Relaxed structures: Mo(110) on Li3PO4(010) (lithiophosphate structure)

The metal film is strained to fit the substrate, and the learned potential PET-MAD placed it. DFT then relaxed the substrate's upper half and the film's two nearest planes, with the rest of the film rigid.

The substrate's slab alone (36 Li, 48 O and 12 P atoms), relaxed in r2SCAN+rVV10:
96
Lattice="4.8141 6.0561 0 -9.6281 6.0561 0 0 0 28.7215" pbc="T T F"
O -2.877 4.775 5.501
O 1.937 4.775 5.501
O -7.692 7.336 5.5
O -2.878 7.336 5.5
O 1.936 7.336 5.5
O -2.877 10.831 5.501
Li 0.079 1.494 5.554
Li -4.736 4.559 5.559
Li 0.078 4.559 5.559
Li -4.736 7.551 5.554
Li 0.079 7.551 5.554
Li -4.736 10.615 5.559
P -7.188 6.056 6.186
O -5.634 6.057 6.161
P -2.374 6.056 6.186
O -0.82 6.057 6.161
P 2.44 6.056 6.186
O 3.994 6.057 6.161
Li -2.407 3.028 6.254
Li 2.407 3.028 6.254
Li -2.407 9.084 6.254
O -0.439 3.027 6.551
O -5.253 9.084 6.551
O -0.439 9.084 6.551
O -7.653 6.055 7.674
O -2.839 6.055 7.674
O 1.975 6.055 7.674
Li -9.625 6.056 7.948
Li -4.811 6.056 7.948
Li 0.003 6.056 7.948
P -4.763 3.028 8.024
O -3.226 3.029 8.049
P 0.051 3.028 8.024
O 1.588 3.029 8.049
P -4.763 9.084 8.024
O -3.226 9.085 8.049
O -0.468 1.761 8.741
O -5.282 4.295 8.741
O -0.468 4.295 8.741
O -5.282 7.817 8.741
O -0.468 7.817 8.741
O -5.282 10.351 8.741
Li -7.213 4.559 8.813
Li -2.399 4.559 8.813
Li 2.415 4.559 8.813
Li -7.213 7.553 8.813
Li -2.399 7.553 8.813
Li 2.415 7.553 8.813
Li 0.008 1.531 10.603
Li -4.806 4.525 10.603
Li 0.008 4.525 10.603
Li -4.806 7.587 10.603
Li 0.008 7.587 10.603
Li -4.806 10.581 10.603
O -2.875 4.789 10.675
O 1.939 4.789 10.675
O -7.689 7.323 10.675
O -2.875 7.323 10.675
O 1.939 7.323 10.675
O -2.875 10.845 10.675
P -7.17 6.056 11.391
O -5.633 6.057 11.368
P -2.356 6.056 11.391
O -0.819 6.057 11.368
P 2.458 6.056 11.391
O 3.995 6.057 11.368
Li -2.409 3.027 11.466
Li 2.405 3.027 11.466
Li -2.409 9.084 11.466
O -0.432 3.028 11.741
O -5.246 9.084 11.741
O -0.432 9.084 11.741
O -7.66 6.056 12.865
O -2.846 6.056 12.865
O 1.969 6.056 12.865
Li 0.001 0 13.162
P -4.782 3.028 13.229
P 0.032 3.029 13.229
Li -4.813 6.056 13.162
Li 0.001 6.056 13.162
P -4.782 9.085 13.229
O -3.228 3.029 13.258
O 1.586 3.029 13.258
O -3.228 9.085 13.258
Li -2.33 1.531 13.862
O -0.473 1.749 13.915
O -5.288 4.309 13.914
O -0.474 4.309 13.914
Li -7.145 4.525 13.863
Li -2.331 4.525 13.863
Li 2.483 4.525 13.863
Li -7.144 7.588 13.862
Li -2.33 7.588 13.862
O -5.287 7.805 13.915
O -0.473 7.805 13.915
O -5.288 10.365 13.914

The strained film alone (52 Mo atoms), relaxed in r2SCAN+rVV10:
52
Lattice="4.8141 6.0561 0 -9.6281 6.0561 0 0 0 28.7215" pbc="T T F"
Mo 0.096 1.04 16.182
Mo -3.978 2.903 16.182
Mo -1.385 3.369 16.182
Mo 1.207 3.835 16.182
Mo -5.459 5.232 16.182
Mo -2.867 5.698 16.182
Mo -0.274 6.164 16.182
Mo 2.318 6.63 16.182
Mo -6.94 7.562 16.182
Mo -4.348 8.028 16.182
Mo -1.756 8.493 16.182
Mo -5.829 10.357 16.182
Mo -3.237 10.823 16.182
Mo -1.943 1.966 18.346
Mo 0.649 2.432 18.346
Mo -6.016 3.829 18.346
Mo -3.424 4.295 18.346
Mo -0.832 4.761 18.346
Mo 1.76 5.227 18.346
Mo 4.353 5.693 18.346
Mo -7.497 6.158 18.346
Mo -4.905 6.624 18.346
Mo -2.313 7.09 18.346
Mo 0.279 7.556 18.346
Mo -6.387 8.954 18.346
Mo -3.794 9.419 18.346
Mo 0.095 1.036 20.598
Mo -3.979 2.899 20.598
Mo -1.387 3.365 20.598
Mo 1.205 3.831 20.598
Mo -5.46 5.228 20.598
Mo -2.868 5.694 20.598
Mo -0.276 6.16 20.598
Mo 2.316 6.626 20.598
Mo -6.941 7.558 20.598
Mo -4.349 8.023 20.598
Mo -1.757 8.489 20.598
Mo -5.83 10.353 20.598
Mo -3.238 10.819 20.598
Mo -1.942 1.967 22.821
Mo 0.65 2.433 22.821
Mo -6.016 3.831 22.821
Mo -3.423 4.297 22.821
Mo -0.831 4.762 22.821
Mo 1.761 5.228 22.821
Mo 4.353 5.694 22.821
Mo -7.497 6.16 22.821
Mo -4.905 6.626 22.821
Mo -2.313 7.092 22.821
Mo 0.28 7.558 22.821
Mo -6.386 8.955 22.821
Mo -3.794 9.421 22.821
